Relaxed point defects in PbCa4O5 (I4/m)

Each is one defect in a periodic cell, named by the atoms that it adds and removes. Nearby atoms may have rearranged, and its site needn't be the most stable one. Unless it was free, the lattice is the bulk crystal's, which may come from another functional.

Ca in place of one O atom (Ca33O39Pb8, charge +2), loosely relaxed in r2SCAN:
80
Lattice="-7.7264 7.7264 0 -7.7264 -7.7264 0 -7.7264 0 9.7905" pbc="T T T"
Ca -9.28 4.657 0.006
O -8.651 -5.32 0.126
O -2.475 -0.832 0.093
Pb -7.711 -0.007 0.065
Ca -9.206 -7.075 1.316
O -12.415 -1.467 2.413
O -10.77 1.472 2.424
O -13.984 2.983 2.427
O -6.262 3.039 2.432
Pb -11.657 3.723 2.427
O -9.103 4.679 2.443
O -10.783 -6.372 2.542
Pb -11.609 -3.845 2.468
O -9.151 -2.872 2.479
Ca -14.609 -2.454 2.471
Ca -6.94 -2.204 2.484
O -4.844 -1.397 2.466
Ca -10.034 -0.752 2.485
Ca -13.008 0.778 2.461
Ca -5.412 0.827 2.479
Ca -8.507 2.343 2.463
Ca -8.477 -4.941 2.663
Ca -10.412 6.535 2.705
O -7.749 0.071 2.77
Pb -15.507 0.002 4.68
O -14.606 -2.449 4.847
O -13.004 0.827 4.812
Ca -10.766 -6.203 4.9
Ca -13.901 -4.665 4.923
O -11.598 -3.839 4.862
O -6.902 -2.467 4.886
Ca -12.398 -1.521 4.902
O -17.955 -0.928 4.919
O -10.177 -0.802 4.911
O -5.283 0.849 4.898
Ca -10.783 1.522 4.933
O -8.545 2.412 4.912
O -16.303 2.536 4.891
Ca -13.906 3.041 4.915
O -11.594 3.853 4.855
Ca -9.208 4.616 4.938
Ca -9.286 -2.976 4.987
Pb -7.751 0.05 4.976
Ca -12.474 6.193 4.955
Ca -13.008 -6.922 7.277
Pb -11.586 -3.85 7.342
Ca -14.656 -2.309 7.332
Ca -17.686 -0.789 7.3
Ca -13.223 0.747 7.258
O -18.434 1.413 7.316
O -10.726 1.414 7.305
Ca -16.235 2.291 7.31
O -14.016 2.999 7.305
Pb -11.578 3.925 7.258
Ca -14.639 5.317 7.286
O -12.406 6.266 7.336
O -14.015 -4.729 7.359
O -16.859 -3.067 7.353
O -9.157 -2.987 7.38
O -12.412 -1.441 7.351
Ca -10.062 -0.791 7.412
Ca -8.492 2.314 7.39
O -7.59 -0.054 7.626
O -15.438 -0.023 7.668
Ca -11.037 1.711 9.523
Pb -22.57 -0.276 9.684
O -20.613 0.771 9.703
O -13.053 0.852 9.736
Ca -18.437 1.523 9.729
Ca -13.958 3.036 9.739
O -14.486 5.26 9.698
Ca -13.921 -4.664 9.772
Ca -16.939 -3.045 9.779
O -14.615 -2.478 9.785
Ca -19.909 -1.631 9.75
Ca -12.435 -1.52 9.787
O -17.812 -0.833 9.777
O -16.27 2.455 9.781
O -19.324 3.835 9.773
O -11.583 3.885 9.75

Ca in place of one O atom (Ca33O39Pb8, charge +4), loosely relaxed in r2SCAN:
80
Lattice="-7.7264 7.7264 0 -7.7264 -7.7264 0 -7.7264 0 9.7905" pbc="T T T"
Ca -6.206 -4.661 0.004
Ca -9.225 -3.056 0.008
O -6.909 -2.443 0.048
Ca -4.706 -1.52 0.02
O -10.069 -0.824 0.043
Pb -7.731 0.018 0.014
O -5.349 0.846 0.013
O -8.541 2.443 0.035
Ca -9.282 4.671 0.026
O -2.461 -0.793 0.123
O -8.662 -5.355 0.173
Ca -9.119 -7.125 1.361
O -7.741 0.07 2.339
O -12.429 -1.479 2.442
Ca -8.523 2.365 2.449
O -14.011 2.906 2.449
Pb -11.678 3.724 2.446
Pb -11.609 -3.836 2.485
O -9.159 -2.87 2.524
Ca -14.586 -2.484 2.476
Ca -6.936 -2.224 2.469
O -4.858 -1.395 2.51
Ca -10.037 -0.758 2.475
Ca -12.973 0.769 2.472
Ca -5.389 0.845 2.465
O -10.79 1.474 2.461
O -6.269 3.057 2.474
O -9.084 4.749 2.466
O -10.691 -6.424 2.59
Ca -8.523 -4.92 2.707
Ca -10.462 6.546 2.745
Pb -15.453 -0.049 4.701
O -11.589 3.848 4.845
Ca -10.769 -6.193 4.931
Ca -13.899 -4.652 4.942
O -11.595 -3.832 4.857
O -6.907 -2.465 4.905
O -14.631 -2.366 4.89
Ca -12.366 -1.536 4.934
O -10.143 -0.784 4.948
Pb -7.721 0.043 4.89
O -13.081 0.778 4.858
O -5.3 0.854 4.909
Ca -10.788 1.52 4.948
O -8.535 2.38 4.933
O -16.278 2.463 4.938
Ca -13.908 3.038 4.93
Ca -9.283 -2.977 5.01
O -17.88 -0.9 4.964
Ca -9.229 4.604 4.957
Ca -12.471 6.185 4.981
O -15.448 -0.017 6.854
Ca -12.984 -6.892 7.27
Ca -14.644 -2.344 7.343
Ca -17.732 -0.806 7.311
Ca -13.174 0.762 7.272
O -10.754 1.419 7.325
Ca -16.25 2.333 7.314
O -14.014 2.982 7.335
Pb -11.578 3.91 7.288
Ca -14.627 5.284 7.28
O -14.03 -4.712 7.38
Pb -11.584 -3.838 7.378
O -16.856 -3.062 7.384
O -9.155 -2.991 7.402
O -12.418 -1.439 7.388
Ca -10.071 -0.79 7.42
O -18.421 1.41 7.351
Ca -8.509 2.326 7.395
O -12.408 6.287 7.357
O -7.593 -0.047 7.45
Pb -22.608 -0.257 9.553
Ca -11.025 1.688 9.566
O -20.642 0.764 9.715
Ca -18.452 1.537 9.745
O -11.586 3.88 9.743
O -14.497 5.288 9.707
O -11.603 -3.882 9.778
Ca -19.917 -1.628 9.763
Ca -13.951 3.049 9.754

Ca in place of one O atom (Ca33O39Pb8, charge -2), loosely relaxed in r2SCAN:
80
Lattice="-7.7264 7.7264 0 -7.7264 -7.7264 0 -7.7264 0 9.7905" pbc="T T T"
O -6.902 -2.495 0.025
Ca -12.234 -1.56 0.044
O -2.564 -1.012 0.008
O -8.527 2.438 0.001
O -8.821 -5.218 0.109
Ca -6.203 -4.695 0.06
O -12.815 0.818 0.147
Ca -9.249 4.665 0.07
O -6.785 5.217 0.097
Pb -14.9 -0.175 0.286
Ca -1.838 0.659 1.143
O -7.716 0.021 2.293
O -10.958 -6.254 2.533
Pb -11.555 -3.856 2.513
O -9.143 -2.854 2.51
Ca -14.535 -2.594 2.524
Ca -6.929 -2.229 2.48
O -12.249 -1.465 2.46
O -4.82 -1.429 2.487
Ca -9.994 -0.752 2.497
Ca -5.408 0.78 2.463
O -10.635 1.481 2.492
Ca -8.46 2.281 2.497
O -6.231 2.922 2.487
O -13.963 3.187 2.475
Pb -11.637 3.732 2.461
O -9.093 4.49 2.515
Ca -12.85 0.819 2.569
Ca -8.467 -4.972 2.673
Ca -10.325 6.379 2.833
Pb -15.46 -0.012 3.353
O -11.562 -3.857 4.795
O -11.616 3.875 4.78
Ca -10.622 -6.348 4.868
Ca -12.518 -1.428 4.883
Pb -7.749 0.01 4.926
Ca -13.987 2.963 4.922
Ca -13.811 -4.775 4.984
Ca -9.317 -2.953 5.019
O -6.936 -2.458 4.989
O -10.167 -0.779 4.96
O -5.228 0.776 5.003
O -12.79 0.953 4.976
Ca -10.695 1.58 4.984
O -8.48 2.424 5
O -16.363 2.666 4.989
Ca -9.023 4.702 4.978
Ca -12.525 6.181 4.985
O -14.467 -2.694 5.056
O -18.083 -1.035 5.053
O -7.78 -0.022 7.153
Ca -13.239 0.759 7.198
Pb -11.609 4.027 7.187
Pb -11.582 -3.875 7.343
Ca -14.634 -2.315 7.317
Ca -17.665 -0.771 7.279
O -15.456 0.007 7.252
O -10.71 1.443 7.327
Ca -16.236 2.297 7.265
Ca -13.087 -6.966 7.394
O -16.852 -3.037 7.394
O -9.182 -3.003 7.449
O -12.443 -1.42 7.377
Ca -10.073 -0.78 7.422
O -18.456 1.42 7.376
Ca -8.478 2.27 7.428
O -14.013 3.036 7.373
Ca -14.71 5.422 7.415
O -12.472 6.265 7.417
O -13.995 -4.803 7.485
Ca -11.13 1.928 9.405
O -11.648 4.008 9.627
O -11.61 -3.921 9.7
Pb -15.431 0.008 9.713
Ca -16.961 -2.995 9.783
Ca -12.45 -1.539 9.782
O -17.817 -0.802 9.785
O -13.034 0.868 9.761
Ca -18.418 1.541 9.767
Ca -13.988 3.05 9.769

Ca in place of one O atom (Ca33O39Pb8, charge -4, atomic moments summing to 1.1 μB), relaxed in r2SCAN:
80
Lattice="-7.7264 7.7264 0 -7.7264 -7.7264 0 -7.7264 0 9.7905" pbc="T T T"
O -8.746 -5.351 0.03
O -2.572 -0.781 0.039
Pb -7.781 -0.065 0.032
Ca -0.554 0.005 0.03
Pb -13.415 0.552 0.035
Ca -3.211 1.55 0.036
Ca -9.315 4.656 0.005
Ca -6.207 -4.435 0.067
O -3.851 -3.406 0.08
O -3.919 3.708 0.234
O -12.306 2.093 1.047
O -10.816 -6.42 2.394
O -9.222 -3.004 2.408
Ca -14.585 -2.372 2.377
O -4.876 -1.414 2.421
O -6.312 2.998 2.394
Pb -11.67 3.771 2.352
O -9.111 4.648 2.393
Ca -8.536 -5.307 2.451
Ca -7.029 -2.271 2.539
Ca -10.058 -0.835 2.498
Ca -5.448 0.798 2.467
Ca -8.524 2.327 2.499
Ca -10.306 6.771 2.491
Pb -11.583 -3.929 2.586
O -12.273 -1.626 2.607
O -14.152 3.293 2.593
O -7.739 -0.011 2.728
O -10.506 1.323 2.735
Ca -12.862 0.787 2.785
Pb -15.506 -0.026 4.237
Ca -10.659 -6.351 4.8
O -5.224 0.846 4.764
Ca -9.183 4.707 4.821
Ca -13.908 -4.701 4.886
O -14.557 -2.646 4.886
O -7.025 -2.413 4.95
Ca -12.499 -1.519 4.944
O -18.167 -1.034 4.889
O -8.519 2.456 4.939
O -16.447 2.661 4.914
Ca -14.068 2.987 4.902
Ca -12.517 6.06 4.862
Ca -9.362 -3.013 4.974
O -10.131 -0.813 4.975
Pb -7.79 -0.003 5
Ca -10.687 1.572 5.003
O -11.653 3.807 5.048
O -11.639 -3.792 5.099
O -12.777 0.924 5.061
Ca -13.033 -6.959 7.031
O -14.057 -4.636 7.243
Ca -14.725 -2.303 7.207
Ca -17.763 -0.87 7.203
O -18.439 1.326 7.209
Ca -16.291 2.273 7.226
O -12.528 6.213 7.231
O -16.906 -3.085 7.318
Ca -13.253 0.775 7.275
O -14.091 3.009 7.333
Pb -11.634 3.793 7.27
Pb -11.659 -3.931 7.412
O -9.256 -3.031 7.37
O -12.514 -1.45 7.353
Ca -10.2 -0.818 7.361
O -10.771 1.448 7.408
Ca -8.479 2.288 7.425
Ca -14.768 5.42 7.396
O -7.997 -0.117 7.605
O -15.507 -0.023 7.613
Ca -20.005 -1.926 9.683
O -17.865 -0.993 9.711
O -13.136 0.855 9.746
Ca -18.343 1.357 9.686
O -16.345 2.472 9.743
O -14.689 5.248 9.75
Ca -17.013 -3.135 9.773
O -14.75 -2.34 9.755
Ca -12.504 -1.421 9.78
Ca -14.042 3.017 9.77

Ca in place of one O atom (Ca33O39Pb8, charge +3, atomic moments summing to 0.5 μB), loosely relaxed in r2SCAN:
80
Lattice="-7.7264 7.7264 0 -7.7264 -7.7264 0 -7.7264 0 9.7905" pbc="T T T"
Ca -6.212 -4.667 0.01
Ca -9.22 -3.047 0.012
O -6.902 -2.452 0.045
Ca -4.705 -1.526 0.019
O -10.078 -0.826 0.04
O -5.337 0.853 0.015
O -8.545 2.455 0.032
Ca -9.286 4.674 0.03
O -8.668 -5.309 0.123
O -2.491 -0.84 0.077
Ca -9.153 -7.112 1.243
O -7.729 0.064 2.286
Pb -11.606 -3.836 2.493
O -9.146 -2.892 2.526
Ca -14.608 -2.444 2.474
Ca -6.926 -2.232 2.47
O -12.398 -1.495 2.457
O -4.828 -1.399 2.512
Ca -10.024 -0.761 2.477
Ca -13.014 0.765 2.471
Ca -5.384 0.839 2.465
O -10.785 1.461 2.463
Ca -8.515 2.35 2.454
O -14.001 2.952 2.461
O -6.269 3.059 2.471
Pb -11.658 3.731 2.451
O -9.102 4.703 2.483
O -10.665 -6.439 2.591
Ca -8.507 -4.973 2.703
Ca -10.406 6.567 2.746
Pb -15.459 -0.043 4.764
Ca -10.765 -6.195 4.932
Ca -13.902 -4.653 4.937
O -11.594 -3.836 4.863
O -6.898 -2.47 4.915
O -14.621 -2.393 4.903
Ca -12.369 -1.538 4.936
O -10.152 -0.794 4.949
Pb -7.724 0.037 4.899
O -13.061 0.788 4.872
O -5.283 0.859 4.912
Ca -10.789 1.516 4.945
O -8.539 2.387 4.939
O -16.284 2.488 4.95
Ca -13.905 3.042 4.932
O -11.591 3.844 4.856
Ca -9.278 -2.983 5.005
O -17.91 -0.919 4.979
Ca -9.228 4.599 4.962
Ca -12.468 6.19 4.975
O -15.446 -0.017 6.983
Ca -12.999 -6.892 7.269
Ca -14.648 -2.343 7.347
Ca -17.733 -0.801 7.325
O -7.642 -0.029 7.282
Ca -13.176 0.761 7.279
O -10.762 1.425 7.321
Ca -16.246 2.333 7.328
O -14.011 2.992 7.341
Pb -11.583 3.925 7.281
Ca -14.636 5.299 7.28
O -14.023 -4.715 7.386
Pb -11.585 -3.837 7.381
O -16.863 -3.056 7.383
O -9.154 -2.997 7.406
O -12.423 -1.442 7.384
Ca -10.063 -0.788 7.411
O -18.428 1.415 7.353
Ca -8.506 2.317 7.389
O -12.42 6.29 7.369
Pb -22.601 -0.255 9.529
Ca -11.044 1.723 9.542
O -20.629 0.768 9.747
O -11.594 3.895 9.749
O -14.497 5.28 9.736
O -11.608 -3.89 9.779
Ca -19.922 -1.621 9.783
Pb -15.451 0.015 9.783
Ca -18.452 1.535 9.758
Ca -13.958 3.052 9.766

Ca in place of one O atom (Ca33O39Pb8, charge +1, atomic moments summing to 0.6 μB), loosely relaxed in r2SCAN:
80
Lattice="-7.7264 7.7264 0 -7.7264 -7.7264 0 -7.7264 0 9.7905" pbc="T T T"
Ca -6.199 -4.657 0.002
O -6.896 -2.462 0.006
O -12.819 1.003 0.038
O -8.538 2.444 0.007
Ca -9.256 4.667 0.016
O -6.876 5.106 0.023
O -8.659 -5.281 0.111
O -2.496 -0.841 0.087
Pb -7.715 -0.022 0.068
Ca -9.047 -7.136 1.209
Ca -14.63 -2.455 2.431
O -12.401 -1.486 2.41
Ca -13.02 0.796 2.419
Pb -11.637 3.736 2.43
O -10.681 -6.417 2.494
Pb -11.623 -3.836 2.476
O -9.16 -2.875 2.491
Ca -6.938 -2.234 2.495
O -4.833 -1.41 2.487
Ca -10.022 -0.746 2.487
Ca -5.402 0.817 2.491
O -10.743 1.47 2.46
Ca -8.502 2.327 2.481
O -14.026 3.008 2.454
O -6.257 3.021 2.472
O -9.138 4.662 2.476
Ca -8.529 -4.975 2.653
O -7.735 0.066 2.707
Ca -10.39 6.592 2.676
Pb -15.484 -0.013 4.641
O -11.594 -3.826 4.846
O -13.006 0.816 4.812
O -11.59 3.841 4.841
Ca -10.748 -6.207 4.889
Ca -13.903 -4.66 4.934
O -6.893 -2.482 4.915
O -14.607 -2.442 4.85
Ca -12.396 -1.52 4.894
O -17.944 -0.923 4.913
O -10.167 -0.794 4.922
O -5.244 0.868 4.908
Ca -10.788 1.518 4.926
O -8.548 2.402 4.933
O -16.311 2.536 4.899
Ca -13.919 3.032 4.899
Ca -9.218 4.617 4.927
Ca -9.28 -2.976 4.992
Pb -7.727 0.042 4.99
Ca -12.459 6.186 4.952
Ca -12.972 -6.892 7.299
Ca -14.665 -2.314 7.335
O -12.44 -1.452 7.345
Ca -17.69 -0.789 7.3
Ca -13.215 0.747 7.267
O -18.425 1.416 7.312
O -10.817 1.44 7.323
Ca -16.232 2.284 7.316
O -14.019 2.992 7.307
Pb -11.583 3.895 7.262
Ca -14.643 5.294 7.309
O -12.378 6.278 7.306
O -14.023 -4.725 7.362
Pb -11.579 -3.834 7.365
O -16.872 -3.043 7.352
O -9.16 -3.002 7.379
Ca -10.088 -0.776 7.423
Ca -8.524 2.327 7.407
O -7.916 0.067 7.49
O -15.438 -0.023 7.643
Pb -22.422 -0.327 9.488
Ca -11.03 1.688 9.587
Ca -19.911 -1.654 9.747
Ca -18.407 1.546 9.748
O -11.587 3.873 9.736
O -11.573 -3.825 9.755
Ca -16.942 -3.039 9.778
Ca -12.431 -1.529 9.789
O -17.831 -0.839 9.782
O -13.048 0.82 9.777
Ca -13.966 2.991 9.755

Ca in place of one O atom (Ca33O39Pb8, charge -1, atomic moments summing to 0.5 μB), loosely relaxed in r2SCAN:
80
Lattice="-7.7264 7.7264 0 -7.7264 -7.7264 0 -7.7264 0 9.7905" pbc="T T T"
Ca -6.188 -4.679 0.034
O -6.894 -2.49 0.032
Ca -12.209 -1.585 0.029
O -8.536 2.448 0.003
O -8.724 -5.253 0.148
O -2.542 -0.969 0.056
O -12.843 0.803 0.108
Ca -9.272 4.659 0.055
O -6.779 5.248 0.087
Pb -14.867 -0.216 0.159
Ca -1.74 0.657 1.199
O -7.739 0.035 2.32
O -12.292 -1.441 2.449
O -10.966 -6.233 2.462
Pb -11.574 -3.853 2.516
O -9.138 -2.875 2.503
Ca -14.536 -2.532 2.539
Ca -6.931 -2.226 2.479
O -4.838 -1.413 2.487
Ca -10.001 -0.755 2.492
Ca -5.433 0.799 2.458
O -10.672 1.488 2.471
Ca -8.475 2.302 2.484
O -6.246 2.97 2.467
O -13.959 3.087 2.471
Pb -11.638 3.732 2.463
O -9.069 4.571 2.503
Ca -12.889 0.809 2.562
Ca -8.465 -4.98 2.667
Ca -10.363 6.418 2.808
Pb -15.496 0.004 3.628
O -11.56 -3.868 4.825
O -11.598 3.868 4.801
Ca -10.643 -6.332 4.853
Ca -12.507 -1.424 4.896
Pb -7.749 0.011 4.924
Ca -13.954 2.988 4.943
Ca -13.825 -4.762 4.977
Ca -9.312 -2.964 5.01
O -14.504 -2.676 5.015
O -6.93 -2.472 4.967
O -18.08 -1.045 5.041
O -10.166 -0.784 4.952
O -5.227 0.787 4.971
O -12.792 0.963 4.974
Ca -10.696 1.572 4.986
O -8.485 2.408 4.979
O -16.332 2.641 4.969
Ca -9.082 4.663 4.983
Ca -12.523 6.176 4.988
O -7.778 -0.018 7.175
Ca -13.236 0.77 7.211
Pb -11.598 3.993 7.211
Pb -11.581 -3.868 7.338
Ca -14.638 -2.308 7.305
Ca -17.67 -0.785 7.278
O -15.457 0.001 7.262
Ca -16.235 2.29 7.267
Ca -13.062 -6.956 7.355
O -16.846 -3.057 7.398
O -9.179 -3 7.44
O -12.437 -1.415 7.373
Ca -10.068 -0.778 7.423
O -18.453 1.413 7.358
O -10.715 1.447 7.352
Ca -8.478 2.272 7.42
O -14.02 3.048 7.373
Ca -14.7 5.404 7.38
O -12.471 6.266 7.416
O -13.995 -4.793 7.461
Ca -11.118 1.863 9.468
O -11.603 -3.92 9.73
Pb -15.437 0.008 9.715
O -11.627 3.965 9.666
Ca -16.949 -3.016 9.783
Ca -12.449 -1.534 9.783
O -17.815 -0.816 9.788
O -13.059 0.867 9.751
Ca -18.425 1.535 9.756
Ca -13.984 3.054 9.765

Ca in place of one O atom (Ca33O39Pb8, charge -3, atomic moments summing to 0.6 μB), loosely relaxed in r2SCAN:
80
Lattice="-7.7264 7.7264 0 -7.7264 -7.7264 0 -7.7264 0 9.7905" pbc="T T T"
O -8.761 -5.353 0.015
Ca -6.184 -4.428 0.018
O -2.588 -0.803 0.042
Ca -3.211 1.548 0.034
Ca -9.33 4.647 0.001
Pb -7.785 -0.061 0.085
Pb -13.454 0.546 0.101
O -3.94 3.705 0.135
O -12.294 2.089 1.036
Pb -11.678 3.774 2.34
O -10.77 -6.415 2.419
Ca -8.488 -5.377 2.411
O -9.201 -3.049 2.424
Ca -14.589 -2.301 2.356
O -4.873 -1.41 2.427
O -6.32 3.041 2.406
O -9.095 4.715 2.402
Pb -11.583 -3.91 2.547
Ca -7.016 -2.291 2.534
Ca -10.041 -0.851 2.504
Ca -5.464 0.812 2.47
Ca -8.532 2.349 2.497
Ca -10.315 6.78 2.5
O -12.278 -1.595 2.641
O -14.112 3.259 2.628
O -7.723 -0.018 2.748
Ca -12.836 0.801 2.799
O -10.503 1.313 2.757
Pb -15.499 -0.035 4.549
Ca -10.737 -6.313 4.813
O -14.613 -2.461 4.801
O -5.277 0.895 4.778
O -16.36 2.473 4.832
Ca -9.256 4.694 4.819
Ca -13.941 -4.623 4.866
Ca -9.316 -3.104 4.938
O -18.189 -1.005 4.866
O -8.513 2.489 4.938
Ca -13.997 3.013 4.924
Ca -12.533 6.075 4.867
O -11.617 -3.844 5.01
O -7.024 -2.439 4.952
Ca -12.422 -1.527 4.956
O -10.112 -0.885 4.971
Pb -7.785 -0.008 4.996
Ca -10.666 1.557 5.013
O -11.638 3.812 4.987
O -12.768 0.918 5.069
Ca -13.088 -6.954 7.049
O -14.069 -4.587 7.234
Ca -14.744 -2.261 7.228
Ca -17.781 -0.86 7.207
O -18.462 1.338 7.229
O -12.521 6.214 7.235
O -16.918 -3.069 7.306
O -9.246 -3.08 7.337
O -12.515 -1.451 7.342
Ca -10.189 -0.845 7.346
Ca -13.236 0.777 7.304
Ca -16.277 2.246 7.259
O -14.088 3.009 7.339
Pb -11.615 3.783 7.267
Pb -11.651 -3.922 7.404
O -10.761 1.423 7.412
Ca -8.482 2.295 7.425
Ca -14.769 5.405 7.392
O -7.982 -0.122 7.584
O -15.506 -0.009 7.691
Ca -20.008 -1.911 9.644
O -17.886 -0.999 9.724
Ca -18.345 1.336 9.685
O -14.719 5.267 9.745
O -11.608 -3.428 9.787
Ca -17.014 -3.136 9.769
O -14.754 -2.345 9.767
Ca -12.514 -1.422 9.779
Ca -8.305 -0.033 9.756
O -13.142 0.857 9.776
O -16.354 2.472 9.761
Ca -14.043 3.03 9.773

Ca in place of one O atom (Ca33O39Pb8, charge -5, atomic moments summing to 0.5 μB), relaxed in r2SCAN:
80
Lattice="-7.7264 7.7264 0 -7.7264 -7.7264 0 -7.7264 0 9.7905" pbc="T T T"
O -8.753 -5.316 0.041
O -2.589 -0.792 0.01
Ca -3.207 1.55 0.043
Ca -9.323 4.651 0.016
Ca -6.211 -4.418 0.111
O -3.861 -3.41 0.089
Ca -0.551 -0.036 0.116
O -3.92 3.705 0.259
O -12.319 2.09 1.068
Ca -8.592 -5.204 2.43
O -9.229 -2.955 2.428
Ca -14.573 -2.489 2.352
O -4.899 -1.417 2.435
O -3.181 1.301 2.353
O -6.299 2.96 2.415
Pb -11.675 3.772 2.379
O -9.157 4.534 2.392
O -12.216 -1.678 2.532
Ca -10.037 -0.822 2.509
Ca -5.445 0.793 2.487
Ca -8.515 2.3 2.508
Ca -10.342 6.744 2.477
O -6.451 -4.365 2.564
Pb -11.569 -3.951 2.629
Ca -7.036 -2.237 2.559
O -7.746 0.004 2.69
Ca -12.786 0.769 2.792
O -10.492 1.333 2.751
Pb -15.468 -0.011 3.491
Ca -10.508 -6.474 4.761
O -5.165 0.857 4.77
Ca -9.151 4.73 4.819
Ca -13.892 -4.692 4.915
Ca -12.642 -1.455 4.906
Ca -14.152 2.886 4.865
Ca -12.507 6.035 4.879
Ca -9.389 -2.982 5
O -14.605 -2.656 4.992
O -7.028 -2.413 4.962
O -18.135 -1.071 4.956
O -10.09 -0.762 4.983
Pb -7.784 0.002 5.012
Ca -10.675 1.593 5.029
O -8.492 2.434 4.964
O -16.482 2.698 5.027
O -11.69 -3.654 5.11
O -12.755 0.938 5.115
O -11.626 3.81 5.06
Ca -12.97 -6.946 7.009
Ca -14.732 -2.33 7.241
Ca -17.784 -0.894 7.237
O -18.412 1.301 7.215
O -12.528 6.217 7.246
O -14.04 -4.637 7.263
Ca -13.237 0.779 7.285
Ca -16.311 2.306 7.257
O -14.097 2.992 7.345
Pb -11.642 3.797 7.277
Pb -11.672 -3.9 7.395
O -16.918 -3.093 7.361
O -9.255 -3.001 7.401
O -12.529 -1.455 7.369
Ca -10.198 -0.807 7.376
O -10.753 1.459 7.43
Ca -14.76 5.427 7.406
O -15.507 -0.035 7.481
Ca -8.456 2.258 7.475
O -7.998 -0.119 7.617
O -17.858 -0.969 9.731
O -13.141 0.845 9.731
Ca -18.356 1.379 9.689
O -16.339 2.463 9.739
Ca -17.025 -3.119 9.776
O -14.764 -2.325 9.756
Ca -20.006 -1.921 9.779
Ca -12.511 -1.423 9.784
Pb -15.506 -0.052 9.755
Pb -21.144 0.578 9.784
Ca -14.027 3 9.763
O -14.676 5.213 9.756

Pb in place of one O atom (Ca32O39Pb9, charge +2), loosely relaxed in r2SCAN:
80
Lattice="-7.7264 7.7264 0 -7.7264 -7.7264 0 -7.7264 0 9.7905" pbc="T T T"
O -11.598 -3.806 0.035
Pb -7.76 0.029 0.02
O -5.243 0.874 0.046
Ca -2.963 1.466 0.055
O -10.146 -6.615 2.441
Ca -8.527 -4.869 2.447
Pb -11.598 -3.8 2.444
O -9.246 -2.803 2.442
Ca -14.654 -2.577 2.441
Ca -6.962 -2.234 2.444
O -12.434 -1.538 2.444
O -4.918 -1.358 2.44
Ca -10.072 -0.724 2.444
Pb -15.806 0.125 2.435
O -7.781 0.067 2.446
Ca -5.492 0.815 2.442
Ca -12.956 0.853 2.444
O -10.79 1.491 2.441
Ca -8.556 2.33 2.444
O -6.287 3.001 2.442
O -13.959 3.139 2.443
Pb -11.666 3.766 2.444
O -9.153 4.543 2.444
Ca -10.467 6.505 2.446
Ca -10.691 -6.259 4.831
O -5.245 0.872 4.838
Ca -13.894 -4.672 4.918
O -11.6 -3.804 4.86
O -14.601 -2.407 4.943
O -6.932 -2.435 4.889
Ca -12.373 -1.538 4.926
O -17.957 -0.915 4.926
O -10.155 -0.77 4.897
Pb -7.76 0.031 4.867
O -13.035 0.791 4.926
O -8.556 2.41 4.905
O -16.302 2.529 4.919
Ca -13.961 3.053 4.894
O -11.623 3.822 4.908
Ca -9.268 4.651 4.891
Ca -12.457 6.186 4.919
Ca -9.285 -3 4.955
Ca -10.791 1.551 4.961
Pb -15.337 -0.079 5.172
Ca -13.052 -6.907 7.263
O -14.014 -4.724 7.331
Pb -11.588 -3.87 7.335
O -16.882 -3.001 7.323
O -12.455 -1.428 7.347
Ca -17.837 -0.814 7.306
O -15.428 -0.007 7.315
O -18.455 1.427 7.304
Ca -16.264 2.384 7.325
O -14.016 3.004 7.344
Pb -11.585 3.856 7.344
Ca -14.641 5.333 7.297
O -12.453 6.298 7.331
O -9.156 -3.002 7.354
Ca -14.64 -2.396 7.383
Ca -10.112 -0.815 7.372
O -7.698 -0.013 7.369
Ca -13.052 0.82 7.413
O -10.727 1.427 7.368
Ca -8.536 2.385 7.351
Pb -7.613 -0.068 9.512
Ca -17.011 -3.001 9.724
O -10.233 -0.915 9.749
Ca -18.518 1.55 9.714
O -14.602 5.32 9.735
O -16.301 -5.2 9.751
Ca -13.961 -4.673 9.782
O -11.625 -3.906 9.779
O -14.659 -2.437 9.79
Ca -20.099 -1.539 9.751
Ca -12.456 -1.54 9.759
O -17.88 -0.77 9.778
O -20.764 0.79 9.751
O -16.285 2.409 9.771
Ca -13.895 3.055 9.758
Ca -16.995 4.653 9.789
